Relaxed point defects in BiTi8O7 (Cmmm)

Each is one defect in a periodic cell, named by the atoms that it adds and removes. Nearby atoms may have rearranged, and its site needn't be the most stable one. Unless it was free, the lattice is the bulk crystal's, which may come from another functional.

One O vacancy (Bi4O27Ti32, net moment 3.3 μB), relaxed in r2SCAN:
63
Lattice="-3.8955 8.4354 3.0206 -3.8955 -8.4354 3.0206 7.791 0 6.0411" pbc="T T T"
Bi -3.895 -8.371 3.026
Ti -2.475 -5.546 2.998
Ti -1.435 -2.889 3.012
O -3.883 -0.006 3.022
O 3.883 0.004 3.022
Bi 0 0.064 3.015
Ti -1.421 2.889 3.043
Ti -2.461 5.546 3.029
O -1.46 -6.39 4.53
Ti -0.035 -4.993 4.529
Ti -3.895 -3.499 4.531
O -0.002 -3 4.525
O -5.278 -2.059 4.529
O -2.513 -2.059 4.533
O 2.505 -2.029 4.532
Ti -5.244 -0.014 4.538
Ti -2.547 -0.014 4.524
Ti 2.551 0.004 4.524
Ti 5.24 0.004 4.538
O -5.275 2.019 4.487
Ti -3.895 3.434 4.531
Ti 0.004 4.99 4.514
O -3.895 5.438 4.531
O -1.379 6.401 4.538
O -2.516 2.019 4.575
O 2.514 2.023 4.575
O 0.001 3.003 4.58
Ti 2.455 -5.541 6.03
Ti -1.429 -2.889 6.047
Ti 1.427 -2.901 6.043
O -3.908 -0.006 6.04
Bi -0.001 -0.01 6.042
O 3.908 0.004 6.04
Ti -1.441 2.892 6.05
Ti -2.463 5.533 6.037
Ti 2.468 5.534 6.039
Ti -2.475 -5.545 6.061
Ti 1.441 2.894 6.052
O 1.382 -6.412 7.508
O 3.894 -5.433 7.502
O 2.514 -2.023 7.545
O 5.275 -2.034 7.544
Ti -5.245 -0.002 7.547
Ti -2.563 -0.001 7.549
O 1.39 6.407 7.55
Ti 0 -5.001 7.551
Ti 3.892 -3.446 7.568
O 0 -3.009 7.551
O -2.514 -2.023 7.558
Ti 2.563 -0.001 7.553
Ti 5.245 -0.002 7.555
O -2.529 2.024 7.551
O 2.529 2.024 7.552
O 5.355 2.045 7.552
O 0 3.012 7.551
Ti 3.93 3.442 7.553
Ti 0 5.004 7.551
O 3.897 5.435 7.557
Ti 2.475 -5.545 9.042
Ti 1.429 -2.889 9.056
Bi 0.001 -0.01 9.061
Ti 1.441 2.892 9.053
Ti 2.463 5.533 9.066
